Relaxed structures: Bi3Ni on amorphous ZrO2

The learned potential PET-MAD made the oxide and the electrode by melting and quenching. DFT then relaxed the atoms toward forces of 0.1 eV/Å.

A periodic stack of oxide and electrode (Bi31Ni10O84Zr42), relaxed in r2SCAN:
167
Lattice="10.5 0 0 0 10.5 0 0 0 27.8518" pbc="T T T"
Zr 3.198 2.931 0.014
Zr 0.83 6.343 0.311
Zr 9.235 9.682 0.569
O 7.884 8.01 0.684
Zr 9.829 2.713 0.763
Zr 6.585 1.387 0.977
O 0.277 4.563 1.041
O 3.184 0.739 1.12
O 0.061 0.76 1.091
O 5.05 3.052 1.12
O 0.026 8.083 1.222
O 4.792 8.517 1.238
O 7.795 3.166 1.339
Zr 6.506 4.761 1.694
O 4.655 5.942 1.72
O 7.549 10.196 1.709
O 2.424 3.063 1.941
O 1.921 6.354 2.151
Zr 6.708 8.354 2.258
Zr 1.62 0.475 2.407
O 2.344 9.065 2.383
O 7.396 6.318 2.65
Zr 3.631 7.468 2.701
O 5.701 1.249 2.911
O 10.242 2.796 2.875
Zr 1.134 4.412 3.095
Zr 4.167 2.761 3.172
Zr 0.695 7.907 3.297
O 10.274 6.037 3.393
O 0.11 9.896 3.424
O 5.764 4.143 3.548
O 5.217 7.986 3.828
O 8.3 1.04 4.023
O 2.622 1.281 3.971
O 7.747 8.549 3.969
O 3.023 4.369 4.056
Zr 8.55 6.52 4.393
O 2.428 7.511 4.468
Zr 9.399 2.703 4.824
O 8.393 4.56 4.821
Zr 6.401 1.056 4.904
O 0.684 3.833 5.043
O 4.743 2.336 5.136
O 9.983 7.979 5.08
Zr 9.255 10.019 5.053
Zr 6.268 4.349 5.511
O 4.893 10.25 5.548
O 6.876 6.473 5.688
Zr 6.032 8.384 5.662
Zr 3.135 0.806 5.867
O 10.098 1.116 5.86
O 7.297 2.589 5.884
O 7.397 9.938 6.049
Zr 2.655 4.23 6.08
Zr 2.628 7.752 6.445
O 4.595 4.72 6.462
O 2.153 9.701 6.529
O 4.522 7.808 6.814
O 2.599 2.402 6.898
O 1.967 5.916 6.917
Bi 7.77 4.263 8.785
Bi 8.511 7.416 9.236
Bi 7.116 0.978 9.29
Bi 0.459 3.294 9.254
Bi 4.595 5.212 9.637
Bi 3.767 2.012 9.827
Bi 1.254 6.415 9.779
Bi 5.651 8.391 10.135
Bi 10.025 0.304 10.437
Ni 6.151 3.178 10.648
Ni 8.741 2.744 10.707
Ni 9.47 5.223 10.747
Ni 6.933 5.889 10.723
Ni 2.455 4.206 10.938
Bi 9.664 7.681 12.186
Bi 7.579 0.906 12.276
Ni 5.043 5.059 12.276
Bi 0.341 3.327 12.367
Ni 0.93 5.83 12.366
Bi 3.235 6.984 12.415
Bi 4.375 2.502 12.688
Bi 7.614 4.192 12.712
Bi 6.569 7.391 12.884
Ni 2.821 4.534 13.497
Bi 1.095 9.669 14.576
Bi 1.875 2.271 15.076
Bi 1.345 5.912 15.106
Bi 4.249 8.842 15.101
Bi 4.768 5.084 15.218
Bi 4.697 1.908 16.093
Bi 8.617 6.096 16.085
Ni 2.092 8.11 16.361
Ni 4.099 6.856 17.034
Bi 10.148 8.688 17.143
Bi 1.163 2.396 17.994
Bi 3.818 9.411 18.068
Bi 3.645 4.261 18.218
Bi 6.371 6.864 18.228
Bi 9.902 4.723 18.462
Bi 6.83 3.819 18.567
Bi 1.995 7.083 18.741
O 6.451 3.753 20.772
O 4.464 5.885 21.089
O 5.24 0.665 21.302
O 8.238 5.839 21.411
O 3.251 2.621 21.521
Zr 6.394 6.785 21.567
O 0.788 7.735 21.598
O 6.862 8.682 21.625
O 1.666 5.28 21.701
O 7.942 1.72 21.8
Zr 4.752 3.937 21.879
Zr 10.214 6.021 21.858
O 10.093 3.844 21.993
O 1.294 1.074 22.135
Zr 2.943 6.989 22.117
O 2.786 9.237 22.137
Zr 8.035 3.623 22.181
Zr 6.861 0.121 22.304
Zr 3.544 0.617 22.315
Zr 0.641 9.667 22.255
Zr 1.566 3.338 22.572
O 9.151 9.773 22.584
O 4.871 7.473 22.933
O 6.308 5.086 22.994
O 3.361 4.522 23.325
O 5.505 2.76 23.566
O 9.936 6.248 23.758
O 5.168 10.366 23.776
O 2.956 1.464 24.14
O 2.514 6.975 24.092
O 8.373 3.557 24.228
O 0.636 9.248 24.241
O 7.527 0.579 24.454
O 1.095 3.806 24.553
Zr 5.295 8.383 24.629
Zr 8.996 9.661 24.593
O 7.364 8.335 24.725
Zr 6.031 4.477 24.939
O 10.032 0.941 25.217
Zr 4.945 1.544 25.195
Zr 2.737 5.028 25.19
Zr 9.69 5.09 25.387
O 7.638 5.653 25.406
O 4.683 6.015 25.442
O 3.633 9.166 25.511
Zr 1.83 8.225 25.591
Zr 1.512 1.198 25.699
Zr 8.364 2.078 25.673
O 4.088 3.488 25.778
O 1.13 6.214 26.046
O 6.454 2.71 26.083
O 9.187 8.948 26.539
O 3.464 1.237 26.585
O 9.421 3.485 26.693
Zr 7.687 7.288 26.662
O 5.665 8.007 26.67
O 1.585 9.98 26.742
O 9.46 6.256 27.082
O 1.298 2.482 27.213
O 5.583 0.361 27.391
O 2.957 5.011 27.445
O 2.742 7.717 27.505
O 8.409 1.156 27.614
Zr 4.532 6.515 27.595
O 6.43 5.669 27.719
Zr 3.756 9.825 27.656

A periodic stack of oxide and electrode (Bi31Ni10O84Zr42), relaxed in r2SCAN:
167
Lattice="10.5 0 0 0 10.5 0 0 0 27.7841" pbc="T T T"
O 3.614 9.58 0.047
Zr 7.506 6.391 0.155
O 6.417 0.089 0.392
Zr 2.607 3.942 0.409
Zr 7.705 1.864 0.455
O 3.571 2.095 0.615
Zr 9.968 4.21 0.668
O 1.177 5.56 0.989
O 3.519 7.328 1.327
O 0.902 2.996 1.498
O 0.748 8.154 1.476
Zr 9.687 9.701 1.497
O 9.23 6.03 1.65
O 8.356 3.634 1.698
Zr 2.633 9.344 1.837
O 3.943 4.284 1.944
O 6.471 5.94 1.953
O 1.01 0.095 2.128
O 6.339 2.083 2.08
O 9.043 1.08 2.331
O 4.046 0.206 2.532
Zr 4.424 2.28 2.594
Zr 4.452 6.175 2.723
O 8.644 8.692 2.777
Zr 0.643 6.58 2.874
Zr 0.513 1.8 3.159
Zr 7.995 5.241 3.184
O 2.5 2.374 3.615
O 2.367 5.868 3.722
O 2.912 8.716 3.713
O 5.28 7.73 3.752
O 6.616 10.455 3.793
Zr 7.672 1.766 3.86
O 6.856 3.822 3.979
O 9.912 5.516 4.082
O 9.539 2.828 4.172
Zr 4.777 9.766 4.317
O 0.443 7.93 4.439
O 4.862 1.891 4.601
O 4.72 5.212 4.631
Zr 7.832 8.977 4.599
O 7.694 6.731 4.744
O 8.837 0.232 4.911
O 0.921 0.926 5.097
Zr 2.824 1.826 5.515
Zr 2.671 5.11 5.648
Zr 2.128 8.315 5.627
Zr 5.657 6.856 5.724
O 3.424 10.329 5.707
Zr 5.851 3.631 5.793
O 6.091 8.849 5.821
O 7.546 2.476 5.927
O 1.313 3.542 5.855
Zr 9.728 6.621 5.868
Zr 9.729 3.131 6.203
O 3.671 7.062 6.186
O 1.229 6.408 6.324
O 9.026 8.522 6.318
O 3.816 3.447 6.401
Zr 10.144 10.395 6.426
O 9.284 4.936 6.814
O 6.222 5.275 6.802
O 1.192 9.304 7.018
O 9.897 1.563 7.423
Bi 2.828 4.849 9.525
Bi 0.262 6.65 9.632
Bi 2.059 1.798 9.901
Bi 5.937 3.968 10.147
Bi 2.342 9.031 10.056
Bi 9.088 0.156 10.665
Bi 5.212 0.964 10.667
Bi 4.892 7.578 11.083
Bi 8.888 4.403 11.171
Bi 8.216 7.815 11.271
Ni 0.351 8.413 11.62
Ni 4.166 5.199 11.809
Bi 2.027 6.634 12.443
Ni 5.357 2.867 12.587
Bi 2.748 3.045 12.577
Bi 7.762 1.916 12.77
Ni 9.219 9.438 13.221
Bi 1.119 10.417 13.434
Bi 6.323 5.142 13.453
Bi 0.044 3.163 14.213
Bi 4.516 1.086 14.47
Bi 9.688 7.234 14.564
Ni 5.678 3.292 15.216
Bi 6.556 7.898 15.32
Bi 8.816 0.369 15.396
Bi 2.885 8.129 15.369
Ni 0.433 9.23 15.724
Bi 3.563 4.828 15.795
Ni 0.841 1.234 15.969
Ni 3.189 2.354 16.366
Ni 5.955 5.543 16.514
Bi 7.979 3.838 16.555
Ni 8.738 8.42 16.837
Bi 0.907 3.58 17.166
Bi 2.728 0.032 17.38
Bi 0.623 7.272 17.587
Bi 5.489 2.418 17.7
Bi 6.567 9.74 17.859
Bi 4.545 7.13 18.067
Bi 10.204 10.355 18.151
Bi 7.66 6.506 18.304
O 5.145 10.263 20.732
O 8.646 9.56 20.81
O 1.279 5.988 20.959
O 2.045 8.981 21.303
O 6.239 3.335 21.402
O 3.915 5.352 21.443
O 9.08 4.236 21.528
Zr 10.447 9.32 21.626
Zr 2.833 6.966 21.739
Zr 6.913 9.97 21.69
Zr 3.66 10.216 22.033
O 10.476 0.734 22.091
Zr 10.416 5.432 22.238
O 9.742 7.348 22.198
Zr 4.591 3.75 22.32
O 3.441 1.886 22.381
O 4.287 8.235 22.57
O 7.657 0.99 22.799
Zr 7.554 3.898 22.789
O 7.12 8.396 22.945
O 5.333 10.374 23.349
O 6.043 5.174 23.427
O 2.109 6.875 23.637
Zr 9.572 0.917 23.848
O 10.147 9.316 23.764
O 2.259 10.397 23.777
O 0.796 4.513 23.909
O 5.867 2.909 24.04
O 8.829 5.431 23.953
Zr 8.833 7.521 24.071
Zr 2.496 1.848 24.227
O 3.48 3.963 24.2
O 8.567 2.797 24.285
Zr 5.448 8.314 24.279
Zr 6.435 1.088 24.617
O 0.518 1.997 24.784
Zr 1.587 8.698 24.93
Zr 2.297 5.347 25.098
O 8.164 0.116 25.225
O 0.006 7.189 25.242
Zr 9.829 3.978 25.347
O 4.755 6.551 25.307
O 3.58 8.725 25.344
Zr 5.434 4.54 25.389
O 7.365 7.815 25.408
O 3.856 1.458 25.565
O 5.731 9.914 25.787
O 1.176 4.153 26.511
O 2.213 6.848 26.535
O 6.312 2.081 26.622
O 3.772 4.632 26.721
O 6.775 5.01 26.739
O 0.876 9.111 26.703
Zr 7.484 9.434 26.839
O 9.42 5.56 26.912
O 9.162 2.932 27.068
Zr 4.079 7.684 27.074
Zr 4.68 0.756 27.278
Zr 0.289 7.19 27.335
O 6.072 7.775 27.647
O 8.876 0.224 27.738
O 8.863 8.111 27.779

A periodic stack of oxide and electrode (Bi31Ni10O84Zr42), relaxed in r2SCAN:
167
Lattice="10.5 0 0 0 10.5 0 0 0 27.5559" pbc="T T T"
O 2.866 2.258 0.07
Zr 7.588 2.476 0.256
O 9.431 3.478 0.307
Zr 4.049 4.09 0.326
O 1.424 8.292 0.494
Zr 7.379 9.472 0.467
O 5.477 2.399 0.563
O 5.64 5.274 0.586
O 0.671 0.882 0.885
O 8.428 0.807 1.048
O 2.768 5.558 0.977
O 9.427 9.036 1.14
O 3.139 10.394 1.266
O 8.08 6.071 1.393
O 5.834 10.494 1.376
O 1.148 3.38 1.745
O 0.183 5.903 1.767
Zr 5.871 6.865 1.807
O 4.419 8.204 1.981
Zr 2.43 1.7 2.218
O 7.496 3.247 2.199
Zr 2.29 8.757 2.321
O 3.816 3.542 2.395
Zr 9.547 4.048 2.4
O 7.186 8.47 2.41
Zr 9.864 0.278 2.576
Zr 9.081 7.365 2.705
Zr 5.741 2.504 3.049
Zr 2.153 4.907 3.02
O 1.485 0.112 3.176
Zr 5.319 9.775 3.249
O 4.171 1.052 3.31
O 9.847 2.17 3.316
O 2.364 6.931 3.323
O 0.234 8.527 3.301
O 8.708 5.436 3.622
O 5.867 6.344 3.732
O 6.637 0.875 3.847
O 0.411 4.487 4.135
O 3.506 9.131 4.173
O 2.175 2.408 4.259
O 9.006 10.21 4.272
O 5.676 3.421 4.779
O 8.688 7.55 4.788
O 3.003 5.081 4.893
Zr 2.543 0.283 5.132
O 6.18 9.117 5.104
Zr 0.329 2.659 5.345
Zr 2.699 7.228 5.323
Zr 6.3 7.079 5.448
Zr 9.462 5.624 5.453
Zr 10.27 8.942 5.495
Zr 7.534 0.059 5.628
O 0.554 0.668 5.698
O 0.55 6.854 5.83
Zr 3.497 3.357 6.011
O 9.13 3.658 6.014
O 1.826 9.002 6.034
O 3.733 1.344 6.222
O 4.476 7.098 6.194
O 7.462 5.647 6.338
Zr 6.815 3.601 6.46
O 7.224 1.678 6.699
O 1.624 3.361 6.685
O 8.813 9.456 6.737
O 5.017 3.89 7.249
Bi 0.578 0.6 9.17
Bi 4.404 9.939 9.664
Bi 7.832 0.123 9.753
Bi 4.112 2.683 9.842
Bi 0.453 3.922 9.823
Bi 7.631 3.784 9.87
Bi 4.416 5.905 9.852
Bi 1.818 7.633 9.97
Ni 9.431 1.948 10.783
Ni 2.112 10.087 10.964
Ni 6.445 1.996 11.275
Bi 9.257 6.169 11.296
Ni 3.91 8.156 11.596
Bi 10.03 9.685 11.811
Ni 4.19 0.911 11.919
Bi 1.752 2.23 12.069
Ni 7.278 4.501 12.452
Bi 2.661 5.878 12.517
Bi 6.307 10.03 12.463
Bi 5.925 6.723 12.67
Bi 8.394 2.307 13.165
Bi 5.02 3.18 13.246
Bi 3.008 9.682 13.482
Ni 4.036 7.384 14.307
Bi 8.878 5.617 14.453
Ni 7.108 3.666 15.034
Bi 0.317 10.489 15.143
Ni 6.576 6.603 15.289
Bi 1.527 2.913 15.52
Bi 1.384 6.868 15.646
Bi 5.352 9.359 15.832
Bi 4.856 2.35 16.312
Ni 9.418 3.869 16.386
Bi 8.104 1.657 16.497
Bi 4.319 5.81 16.454
Bi 8.247 8.343 16.478
Bi 7.447 5.208 17.451
Bi 1.204 9.179 17.72
Bi 0.045 5.56 18.129
Bi 0.401 2.505 18.201
Bi 4.111 8.461 18.326
O 2.07 6.608 20.483
O 5.062 1.378 20.753
O 2.754 9.925 20.937
O 7.35 3.707 20.968
O 4.476 4.598 20.966
O 10.258 8.622 21.099
O 6.866 9.59 21.117
Zr 4.8 9.966 21.18
Zr 5.512 3.071 21.632
O 10.123 4.942 21.644
O 0.951 1.708 21.657
Zr 3.6 6.214 21.66
Zr 0.62 6.823 21.793
O 4.865 7.771 21.901
Zr 1.082 10.168 21.851
Zr 8.346 8.771 22.005
O 7.431 6.746 22.09
Zr 8.153 4.838 22.255
Zr 0.695 3.394 22.581
O 1.915 5.146 22.82
O 1.972 7.888 22.901
O 9.43 10.325 23.05
O 4.475 0.023 23.179
O 9.676 7.257 23.297
O 4.412 2.791 23.367
O 6.591 4.321 23.436
O 9.405 3.088 23.506
O 6.939 1.407 23.601
Zr 5.927 7.033 23.643
O 4.275 5.865 23.67
O 1.84 10.404 23.672
O 7.349 8.837 23.877
Zr 3.175 1.325 24.251
O 1.84 2.935 24.266
Zr 8.933 1.29 24.353
O 4.769 8.383 24.64
Zr 5.946 10.196 24.581
Zr 2.787 4.898 24.747
Zr 2.583 8.586 24.733
Zr 6.064 3.006 24.895
O 7.424 6.556 25.065
Zr 9.102 7.852 25.061
O 4.847 1.423 25.473
O 0.565 8.679 25.489
O 2.374 6.705 25.656
O 4.312 4.083 25.82
O 10.435 1.26 25.932
O 7.575 1.618 25.907
O 3.019 10.296 25.897
O 8.722 9.546 26.227
O 7.112 4.013 26.36
O 1.42 4.448 26.453
O 9.626 6.509 26.571
O 5.93 9.943 26.555
Zr 7.611 5.846 27.013
Zr 0.094 9.851 27.071
Zr 0.746 2.679 27.24
Zr 4.425 0.557 27.433
Zr 1.092 6.316 27.482
O 6.691 7.618 27.49

A periodic stack of oxide and electrode (Bi31Ni10O84Zr42), relaxed in r2SCAN:
167
Lattice="10.5 0 0 0 10.5 0 0 0 27.4768" pbc="T T T"
O 6.238 4.179 0.147
Zr 0.545 7.531 0.062
Zr 7.449 9.031 0.137
Zr 3.799 9.878 0.15
O 8.281 0.387 0.243
O 8.808 3.47 0.29
Zr 7.869 5.637 0.256
Zr 6.959 2.167 0.397
Zr 4.362 6.209 0.532
O 2.364 6.443 0.714
O 0.096 1.68 1.061
O 8.52 7.605 1.204
O 4.136 8.228 1.328
O 0.76 4.153 1.354
O 0.152 9.444 1.409
O 2.814 0.372 1.536
O 5.418 1.762 1.774
O 3.657 4.542 1.784
O 6.394 9.42 1.986
O 0.423 6.922 2.092
O 8.223 4.983 2.203
O 5.777 6.4 2.154
O 7.833 2.122 2.319
Zr 9.504 3.3 2.311
Zr 1.785 5.434 2.499
Zr 1.115 0.571 2.554
Zr 4.136 2.828 2.901
Zr 5.156 8.1 3.08
Zr 9.689 8.24 3.087
Zr 6.84 0.565 3.252
O 8.64 10.026 3.411
O 2.377 2.018 3.562
O 10.295 1.89 3.654
Zr 6.952 5.479 3.666
O 3.206 7.298 3.717
O 0.004 4.5 3.77
O 5.423 4.088 3.95
O 0.677 9.678 4.05
O 8.197 7.125 4.119
O 2.663 4.503 4.321
O 5.191 1.544 4.396
O 5.978 9.46 4.491
O 5.687 6.791 4.824
O 0.248 7.202 4.778
Zr 1.031 3.069 4.979
O 7.717 1.422 5.057
O 7.869 4.354 5.091
Zr 2.067 8.176 5.132
Zr 9.501 0.452 5.193
Zr 4.037 5.593 5.406
Zr 9.601 5.639 5.556
Zr 6.221 2.923 5.668
O 3.156 9.752 5.683
Zr 7.354 8.071 6.019
O 0.404 1.546 6.098
O 8.83 9.36 6.143
Zr 4.983 10.402 6.064
O 0.369 4.41 6.353
O 2.817 6.816 6.353
O 5.005 4.33 6.523
O 8.373 6.591 6.808
O 5.584 1.577 6.987
O 5.935 9.004 7.075
Bi 3.19 2.123 9.198
Bi 1.84 4.883 9.313
Bi 6.569 0.751 9.605
Bi 9.171 2.832 9.586
Bi 4.249 7.029 9.899
Bi 1.633 8.553 10.249
Bi 6.446 4.197 10.403
Bi 6.942 8.083 10.887
Ni 4.949 2.194 11.112
Bi 9.655 0.301 11.317
Ni 2.432 6.131 11.59
Bi 2.431 0.734 11.727
Ni 7.584 2.036 11.711
Bi 0.411 4.304 11.932
Bi 5.951 0.187 12.629
Bi 3.618 4.087 12.798
Ni 6.086 3.647 12.916
Bi 0.526 7.266 13.002
Bi 7.312 6.092 13.33
Bi 3.795 7.407 13.436
Ni 8.629 0.571 13.679
Bi 8.168 2.969 14.224
Ni 5.074 5.387 14.537
Bi 8.061 8.871 14.771
Bi 0.435 0.82 14.964
Bi 3.999 1.472 15.144
Ni 6.521 0.613 15.265
Bi 0.346 4.87 15.347
Ni 5.918 3.279 15.39
Ni 1.831 2.838 16.025
Ni 8.696 0.951 16.356
Bi 3.202 5.291 16.551
Bi 3.037 9.024 16.615
Bi 10.332 8.559 16.918
Bi 6.392 5.403 17.004
Bi 6.178 8.757 17.16
Bi 6.306 1.939 17.546
Bi 10.282 2.385 17.781
Bi 9.413 5.552 17.817
Bi 2.963 1.51 18.034
Bi 8.509 10.149 18.628
O 0.67 10.184 20.912
O 7.513 2.449 20.972
O 0.788 3.199 21
O 5.654 7.479 20.97
O 7.997 5.851 21.103
O 3.168 1.453 21.316
O 0.476 6.786 21.29
O 5.885 10.434 21.29
O 3.146 8.351 21.537
Zr 7.705 0.537 21.587
O 5.118 4.486 21.572
Zr 7.171 4.146 21.814
Zr 1.011 1.431 21.888
Zr 1.115 8.601 21.927
Zr 0.493 4.934 21.962
Zr 4.262 6.583 22.009
Zr 7.352 7.426 21.997
O 8.494 9.141 22.191
Zr 4.104 10.252 22.185
Zr 3.725 3.161 22.34
O 2.645 5.05 22.268
O 9.577 1.38 22.6
O 9.093 4.295 22.936
O 2.22 10.127 23.21
O 5.911 6.551 23.329
O 1.925 2.548 23.432
O 4.487 1.464 23.542
O 7.33 0.572 23.648
O 6.785 3.419 23.675
O 0.678 5.452 23.925
O 3.441 7.16 23.907
O 8.429 7.197 23.912
O 0.362 8.662 23.882
O 4.938 9.327 23.893
Zr 8.615 2.278 24.208
O 4.001 3.945 24.249
Zr 8.921 9.286 24.335
Zr 9.272 5.56 24.742
Zr 2.527 5.485 24.753
Zr 2.405 8.851 24.927
Zr 5.693 0.504 25.066
Zr 5.53 7.563 25.138
O 9.488 0.567 25.201
Zr 2.877 2.143 25.221
O 9.758 3.504 25.312
O 7.012 9.103 25.426
Zr 5.783 3.957 25.457
O 7.476 5.215 25.641
O 3.453 0.161 25.667
O 7.143 2.105 25.789
O 1.613 7.023 25.778
O 4.543 5.681 25.983
O 2.092 3.975 26.106
O 4.721 2.329 26.154
O 1.185 1.572 26.268
O 4.013 8.242 26.251
O 9.452 8.751 26.447
O 9.782 5.92 26.788
O 1.569 9.332 26.797
Zr 0.365 3.304 26.997
Zr 10.309 0.128 27.069
O 6.383 7.163 27.114
O 5.693 10.489 27.118

A periodic stack of oxide and electrode (Bi31Ni10O84Zr42), relaxed in r2SCAN:
167
Lattice="10.5 0 0 0 10.5 0 0 0 27.0536" pbc="T T T"
Zr 2.093 2.49 0.223
Zr 2.068 8.146 0.214
Zr 9.779 0.309 0.391
O 0.48 9.236 0.471
Zr 7.563 2.933 0.713
Zr 9.902 5.577 0.744
O 3.413 4.048 0.756
O 1.107 6.539 1.116
O 3.783 6.552 1.14
O 3.383 1.211 1.26
O 5.881 9.659 1.254
O 0.891 3.933 1.375
O 6.398 7.109 1.497
O 0.785 1.349 1.628
O 3.151 9.102 1.603
O 6.046 4.37 1.733
O 6.104 1.741 1.789
O 8.766 4.24 1.892
O 8.587 9.333 1.861
O 8.665 1.48 1.962
Zr 2.442 5.255 2.122
O 9.228 6.688 2.403
Zr 4.697 7.984 2.454
Zr 7.15 0.03 2.71
Zr 2.361 0.315 2.743
Zr 7.391 5.858 2.854
Zr 10.25 2.652 2.969
Zr 5.429 3.083 3.341
O 3.579 4.245 3.526
Zr 9.509 8.369 3.544
O 0.861 9.274 3.481
O 2.958 6.855 3.585
O 3.936 1.674 3.777
O 5.561 6.552 3.78
O 5.828 9.177 3.815
O 0.545 4.355 3.885
O 1.424 1.707 4.079
O 7.129 4.16 4.102
O 3.362 9.701 4.12
O 6.391 1.331 4.339
O 8.373 9.851 4.398
O 7.926 7.182 4.473
O 9.412 1.857 4.697
Zr 2.042 8.345 5.032
Zr 4.171 5.805 5.148
O 0.371 7.098 5.09
Zr 4.704 0.293 5.197
Zr 2.887 2.978 5.279
O 4.926 3.769 5.448
Zr 6.349 7.961 5.493
Zr 0.368 5.105 5.673
O 4.083 7.811 5.791
Zr 7.862 0.857 5.922
Zr 0.486 1.091 5.977
O 2.469 5.085 5.962
Zr 7.118 4.315 6.125
O 1.452 9.823 6.175
O 3.517 1.407 6.323
O 9.023 4.846 6.325
O 5.993 6.057 6.314
O 6.271 9.935 6.299
O 1.103 2.97 6.375
O 7.145 2.483 6.795
O 9.437 0.537 7.039
Bi 8.176 8.075 8.593
Bi 5.54 6.703 9.492
Bi 2.829 8.45 9.613
Bi 7.706 0.404 9.913
Bi 4.193 0.871 9.944
Bi 0.287 3.455 9.891
Bi 0.549 0.267 9.976
Bi 7.432 3.9 10.251
Bi 0.048 6.687 10.293
Bi 3.439 4.165 10.537
Ni 7.92 6.418 10.667
Ni 6.779 8.651 10.821
Ni 2.178 1.985 11.367
Ni 5.867 0.225 11.923
Ni 9.538 4.72 11.876
Ni 5.056 2.612 11.984
Bi 4.524 8.471 12.161
Bi 0.715 9.187 12.565
Bi 8.081 9.446 12.911
Bi 7.387 2.283 13.099
Bi 0.279 2.637 13.196
Bi 5.013 4.938 13.236
Bi 7.917 6.214 13.232
Ni 2.814 3.556 13.311
Bi 1.192 5.749 13.273
Bi 3.628 1.028 13.602
Ni 9.605 4.777 14.607
Ni 5.336 2.716 14.912
Bi 3.981 7.863 15.682
Bi 0.254 0.057 15.797
Ni 2.367 1.801 15.939
Bi 3.402 4.313 15.946
Bi 6.78 0.447 15.964
Bi 7.836 7.767 16.15
Bi 7.402 4.023 16.221
Bi 0.492 7.011 16.161
Bi 0.323 3.575 16.562
Bi 4.553 1.895 17.497
Bi 2.68 9.934 17.491
Bi 5.709 6.408 17.69
Bi 8.868 1.486 17.86
O 2.275 0.755 20.396
O 10.303 6.767 20.724
O 3.012 7.651 20.725
O 1.783 4.426 20.876
O 6.936 7.071 21.012
O 7.316 1.205 21.144
O 10.275 2.663 21.126
O 4.81 5.097 21.085
O 4.992 10.023 21.139
O 8.385 4.395 21.231
Zr 2.944 9.519 21.303
Zr 1.759 2.307 21.417
Zr 10.298 4.989 21.577
Zr 3.071 5.826 21.598
Zr 6.62 5.304 21.816
Zr 6.368 8.698 21.948
O 3.715 2.362 22.133
Zr 8.502 2.408 22.076
Zr 5.54 1.297 22.203
O 1.057 9.567 22.162
Zr 10.261 7.998 22.264
O 8.468 8.937 22.314
O 6.503 3.171 22.506
O 1.467 6.679 22.854
O 5.035 7.675 23.045
O 9.415 6.296 23.232
O 0.407 4.078 23.335
O 3.294 9.7 23.35
O 6.555 10.312 23.336
O 1.605 1.704 23.486
O 3.071 4.781 23.463
O 9.364 1.135 23.618
O 6.697 5.421 23.834
O 5.171 1.887 24.13
Zr 3.373 2.857 24.193
O 8.487 3.437 24.158
Zr 8.388 9.857 24.199
Zr 1.441 10.223 24.238
O 10.32 8.992 24.338
Zr 1.456 5.545 24.517
Zr 6.475 3.418 24.65
Zr 10.279 2.674 24.819
O 7.61 8.006 24.819
Zr 4.224 8.284 24.79
Zr 8.315 6.071 24.921
O 4.691 4.168 25.425
O 1.699 3.554 25.518
O 2.675 6.865 25.563
O 2.607 9.372 25.723
O 10.199 5.293 25.75
O 5.363 9.626 25.829
O 0.648 0.981 25.894
O 3.438 1.655 25.923
O 5.466 7.069 26.089
O 6.453 2.001 26.315
O 8.235 10.088 26.306
O 7.17 4.579 26.373
O 9.263 2.453 26.675
O 8.507 6.859 26.897
Zr 7.019 8.351 26.881
Zr 4.991 0.757 26.964
Zr 5.085 5.288 27.046
